Relaxed structures from a DFT study of an ordered alloy with As on 1 of 8 Si sites in Si (Fd-3m); neutral Si7As cell of symmetry P-43m, in tension along [111]

They can include metastable forms, forms that only their symmetry keeps from distorting, and reference structures, such as a clean host or a free molecule. Many lattices were held, and may come from another functional.

The crystal with its guest (Si7As), relaxed in r2SCAN with its tensile strain held at 1% and its other strains free:
{"group": "R3m", "cell": {"a": 7.695, "c": 9.545}, "sites": [["As", "3a", 0, 0, 0.0011], ["Si", "3a", 0, 0, 0.258], ["Si", "9b", 0.0104, 0.5052, 0.2464], ["Si", "9b", 0.1668, 0.3335, 0.3339]]}

The crystal with its guest (Si7As), relaxed in r2SCAN with its tensile strain held at 2.5% and its other strains free:
{"group": "R3m", "cell": {"a": 7.663, "c": 9.687}, "sites": [["As", "3a", 0, 0, 0.0026], ["Si", "3a", 0, 0, 0.2581], ["Si", "9b", 0.0095, 0.5048, 0.2451], ["Si", "9b", 0.1669, 0.3338, 0.3346]]}

The crystal with its guest (Si7As), relaxed in r2SCAN with its tensile strain held at 5% and its other strains free:
{"group": "R3m", "cell": {"a": 7.619, "c": 9.923}, "sites": [["As", "3a", 0, 0, 0.0045], ["Si", "3a", 0, 0, 0.2585], ["Si", "9b", 0.0079, 0.5039, 0.2433], ["Si", "9b", 0.1671, 0.3343, 0.3357]]}

The crystal with its guest (Si7As), relaxed in r2SCAN with its tensile strain held at 7.5% and its other strains free:
{"group": "R3m", "cell": {"a": 7.589, "c": 10.159}, "sites": [["As", "3a", 0, 0, 0.0051], ["Si", "3a", 0, 0, 0.2593], ["Si", "9b", 0.0065, 0.5033, 0.2422], ["Si", "9b", 0.1672, 0.3345, 0.3363]]}

The crystal with its guest (Si7As), relaxed in r2SCAN with its tensile strain held at 10% and its other strains free:
{"group": "R3m", "cell": {"a": 7.566, "c": 10.396}, "sites": [["As", "3a", 0, 0, 0.0046], ["Si", "3a", 0, 0, 0.261], ["Si", "9b", 0.0052, 0.5026, 0.2415], ["Si", "9b", 0.1675, 0.3349, 0.3367]]}

The crystal with its guest (Si7As), relaxed in r2SCAN with its tensile strain held at 12.5% and its other strains free:
{"group": "R3m", "cell": {"a": 7.547, "c": 10.632}, "sites": [["As", "3a", 0, 0, 0.0028], ["Si", "3a", 0, 0, 0.2638], ["Si", "9b", 0.0039, 0.5019, 0.2411], ["Si", "9b", 0.1678, 0.3356, 0.3367]]}

The crystal with its guest (Si7As), relaxed in r2SCAN with its tensile strain held at 15% and its other strains free:
{"group": "R3m", "cell": {"a": 7.532, "c": 10.868}, "sites": [["As", "3a", 0, 0, 0.0005], ["Si", "3a", 0, 0, 0.2667], ["Si", "9b", 0.0034, 0.5017, 0.241], ["Si", "9b", 0.1683, 0.3365, 0.3366]]}

The crystal with its guest (Si7As), relaxed in r2SCAN with its tensile strain held at 17.5% and its other strains free:
{"group": "R3m", "cell": {"a": 7.518, "c": 11.104}, "sites": [["As", "3a", 0, 0, 0.9979], ["Si", "3a", 0, 0, 0.2693], ["Si", "9b", 0.0036, 0.5018, 0.2412], ["Si", "9b", 0.1688, 0.3376, 0.3364]]}

The crystal with its guest (Si7As), relaxed in r2SCAN with its tensile strain held at 20% and its other strains free:
{"group": "R3m", "cell": {"a": 7.509, "c": 11.341}, "sites": [["As", "3a", 0, 0, 0.9961], ["Si", "3a", 0, 0, 0.2721], ["Si", "9b", 0.0033, 0.5017, 0.2416], ["Si", "9b", 0.1692, 0.3384, 0.3357]]}

The crystal with its guest (Si7As), relaxed in r2SCAN with its tensile strain held at 25% and its other strains free:
{"group": "R3m", "cell": {"a": 7.508, "c": 11.813}, "sites": [["As", "3a", 0, 0, 0.9928], ["Si", "3a", 0, 0, 0.2777], ["Si", "9b", 0.0033, 0.5016, 0.2431], ["Si", "9b", 0.1701, 0.3401, 0.3334]]}

The crystal with its guest (Si7As), relaxed in r2SCAN with its tensile strain held at 22.5% and its other strains free:
{"group": "R3m", "cell": {"a": 7.507, "c": 11.577}, "sites": [["As", "3a", 0, 0, 0.9944], ["Si", "3a", 0, 0, 0.2747], ["Si", "9b", 0.0032, 0.5016, 0.2423], ["Si", "9b", 0.1695, 0.3391, 0.3347]]}

The crystal with its guest (Si7As), relaxed in PBEsol with its tensile strain held at 1% and its other strains free:
{"group": "R3m", "cell": {"a": 7.685, "c": 9.534}, "sites": [["As", "3a", 0, 0, 0.0011], ["Si", "3a", 0, 0, 0.2575], ["Si", "9b", 0.01, 0.505, 0.2465], ["Si", "9b", 0.1668, 0.3335, 0.334]]}

The crystal with its guest (Si7As), relaxed in PBEsol with its tensile strain held at 2.5% and its other strains free:
{"group": "R3m", "cell": {"a": 7.651, "c": 9.676}, "sites": [["As", "3a", 0, 0, 0.0027], ["Si", "3a", 0, 0, 0.2574], ["Si", "9b", 0.0094, 0.5047, 0.2452], ["Si", "9b", 0.1669, 0.3338, 0.3348]]}

The crystal with its guest (Si7As), relaxed in PBEsol with its tensile strain held at 5% and its other strains free:
{"group": "R3m", "cell": {"a": 7.6, "c": 9.912}, "sites": [["As", "3a", 0, 0, 0.0049], ["Si", "3a", 0, 0, 0.2572], ["Si", "9b", 0.0079, 0.504, 0.2433], ["Si", "9b", 0.1672, 0.3343, 0.336]]}

The crystal with its guest (Si7As), relaxed in PBEsol with its tensile strain held at 7.5% and its other strains free:
{"group": "R3m", "cell": {"a": 7.565, "c": 10.148}, "sites": [["As", "3a", 0, 0, 0.0057], ["Si", "3a", 0, 0, 0.2573], ["Si", "9b", 0.0069, 0.5034, 0.2421], ["Si", "9b", 0.1673, 0.3345, 0.3369]]}

The crystal with its guest (Si7As), relaxed in PBEsol with its tensile strain held at 10% and its other strains free:
{"group": "R3m", "cell": {"a": 7.539, "c": 10.384}, "sites": [["As", "3a", 0, 0, 0.0058], ["Si", "3a", 0, 0, 0.2581], ["Si", "9b", 0.0058, 0.5029, 0.2414], ["Si", "9b", 0.1674, 0.3348, 0.3373]]}

The crystal with its guest (Si7As), relaxed in PBEsol with its tensile strain held at 12.5% and its other strains free:
{"group": "R3m", "cell": {"a": 7.519, "c": 10.62}, "sites": [["As", "3a", 0, 0, 0.005], ["Si", "3a", 0, 0, 0.2604], ["Si", "9b", 0.0045, 0.5022, 0.2409], ["Si", "9b", 0.1678, 0.3356, 0.3373]]}

The crystal with its guest (Si7As), relaxed in PBEsol with its tensile strain held at 15% and its other strains free:
{"group": "R3m", "cell": {"a": 7.502, "c": 10.856}, "sites": [["As", "3a", 0, 0, 0.0033], ["Si", "3a", 0, 0, 0.2636], ["Si", "9b", 0.0036, 0.5018, 0.2405], ["Si", "9b", 0.1684, 0.3369, 0.3372]]}

The crystal with its guest (Si7As), relaxed in PBEsol with its tensile strain held at 17.5% and its other strains free:
{"group": "R3m", "cell": {"a": 7.486, "c": 11.092}, "sites": [["As", "3a", 0, 0, 0.0007], ["Si", "3a", 0, 0, 0.2672], ["Si", "9b", 0.0035, 0.5017, 0.2404], ["Si", "9b", 0.1692, 0.3385, 0.337]]}

The crystal with its guest (Si7As), relaxed in PBEsol with its tensile strain held at 20% and its other strains free:
{"group": "R3m", "cell": {"a": 7.473, "c": 11.328}, "sites": [["As", "3a", 0, 0, 0.9985], ["Si", "3a", 0, 0, 0.271], ["Si", "9b", 0.0032, 0.5016, 0.2402], ["Si", "9b", 0.1699, 0.3399, 0.3367]]}

The crystal with its guest (Si7As), relaxed in PBEsol with its tensile strain held at 25% and its other strains free:
{"group": "R3m", "cell": {"a": 7.467, "c": 11.8}, "sites": [["As", "3a", 0, 0, 0.9935], ["Si", "3a", 0, 0, 0.2797], ["Si", "9b", 0.0029, 0.5014, 0.2406], ["Si", "9b", 0.1714, 0.3428, 0.335]]}

The crystal with its guest (Si7As), relaxed in PBEsol with its tensile strain held at 22.5% and its other strains free:
{"group": "R3m", "cell": {"a": 7.468, "c": 11.564}, "sites": [["As", "3a", 0, 0, 0.9965], ["Si", "3a", 0, 0, 0.2743], ["Si", "9b", 0.003, 0.5015, 0.2406], ["Si", "9b", 0.1705, 0.3409, 0.3358]]}

The crystal with its guest (Si7As), relaxed in RPBE with its tensile strain held at 1% and its other strains free:
{"group": "R3m", "cell": {"a": 7.79, "c": 9.66}, "sites": [["As", "3a", 0, 0, 0.001], ["Si", "3a", 0, 0, 0.2586], ["Si", "9b", 0.0113, 0.5056, 0.2462], ["Si", "9b", 0.1668, 0.3335, 0.3339]]}

The crystal with its guest (Si7As), relaxed in RPBE with its tensile strain held at 2.5% and its other strains free:
{"group": "R3m", "cell": {"a": 7.76, "c": 9.804}, "sites": [["As", "3a", 0, 0, 0.0024], ["Si", "3a", 0, 0, 0.2588], ["Si", "9b", 0.0105, 0.5052, 0.245], ["Si", "9b", 0.1669, 0.3338, 0.3346]]}

The crystal with its guest (Si7As), relaxed in RPBE with its tensile strain held at 5% and its other strains free:
{"group": "R3m", "cell": {"a": 7.718, "c": 10.043}, "sites": [["As", "3a", 0, 0, 0.0044], ["Si", "3a", 0, 0, 0.2595], ["Si", "9b", 0.0086, 0.5043, 0.2432], ["Si", "9b", 0.1671, 0.3343, 0.3355]]}

The crystal with its guest (Si7As), relaxed in RPBE with its tensile strain held at 7.5% and its other strains free:
{"group": "R3m", "cell": {"a": 7.688, "c": 10.282}, "sites": [["As", "3a", 0, 0, 0.005], ["Si", "3a", 0, 0, 0.2607], ["Si", "9b", 0.0067, 0.5034, 0.2421], ["Si", "9b", 0.1674, 0.3347, 0.336]]}

The crystal with its guest (Si7As), relaxed in RPBE with its tensile strain held at 10% and its other strains free:
{"group": "R3m", "cell": {"a": 7.666, "c": 10.521}, "sites": [["As", "3a", 0, 0, 0.0042], ["Si", "3a", 0, 0, 0.2621], ["Si", "9b", 0.0057, 0.5029, 0.2415], ["Si", "9b", 0.1675, 0.3351, 0.3364]]}

The crystal with its guest (Si7As), relaxed in RPBE with its tensile strain held at 12.5% and its other strains free:
{"group": "R3m", "cell": {"a": 7.646, "c": 10.76}, "sites": [["As", "3a", 0, 0, 0.9974], ["Si", "3a", 0, 0, 0.7358], ["Si", "9b", 0.0023, 0.5012, 0.9969], ["Si", "9b", 0.169, 0.3381, 0.0921]]}

The crystal with its guest (Si7As), relaxed in RPBE with its tensile strain held at 15% and its other strains free:
{"group": "R3m", "cell": {"a": 7.63, "c": 10.999}, "sites": [["As", "3a", 0, 0, 0.0006], ["Si", "3a", 0, 0, 0.2666], ["Si", "9b", 0.0045, 0.5022, 0.2412], ["Si", "9b", 0.1682, 0.3365, 0.3363]]}

The crystal with its guest (Si7As), relaxed in RPBE with its tensile strain held at 17.5% and its other strains free:
{"group": "R3m", "cell": {"a": 7.617, "c": 11.239}, "sites": [["As", "3a", 0, 0, 0.9984], ["Si", "3a", 0, 0, 0.2695], ["Si", "9b", 0.0042, 0.5021, 0.2414], ["Si", "9b", 0.1687, 0.3375, 0.336]]}

The crystal with its guest (Si7As), relaxed in RPBE with its tensile strain held at 22.5% and its other strains free:
{"group": "R3m", "cell": {"a": 7.606, "c": 11.717}, "sites": [["As", "3a", 0, 0, 0.9943], ["Si", "3a", 0, 0, 0.2756], ["Si", "9b", 0.0036, 0.5018, 0.2423], ["Si", "9b", 0.1696, 0.3392, 0.3344]]}

The crystal with its guest (Si7As), relaxed in RPBE with its tensile strain held at 25% and its other strains free:
{"group": "R3m", "cell": {"a": 7.607, "c": 11.956}, "sites": [["As", "3a", 0, 0, 0.9926], ["Si", "3a", 0, 0, 0.2789], ["Si", "9b", 0.0036, 0.5018, 0.243], ["Si", "9b", 0.1703, 0.3405, 0.3332]]}

The crystal with its guest (Si7As), relaxed in RPBE with its tensile strain held at 20% and its other strains free:
{"group": "R3m", "cell": {"a": 7.609, "c": 11.478}, "sites": [["As", "3a", 0, 0, 0.9966], ["Si", "3a", 0, 0, 0.2718], ["Si", "9b", 0.0039, 0.502, 0.2419], ["Si", "9b", 0.1691, 0.3382, 0.3353]]}
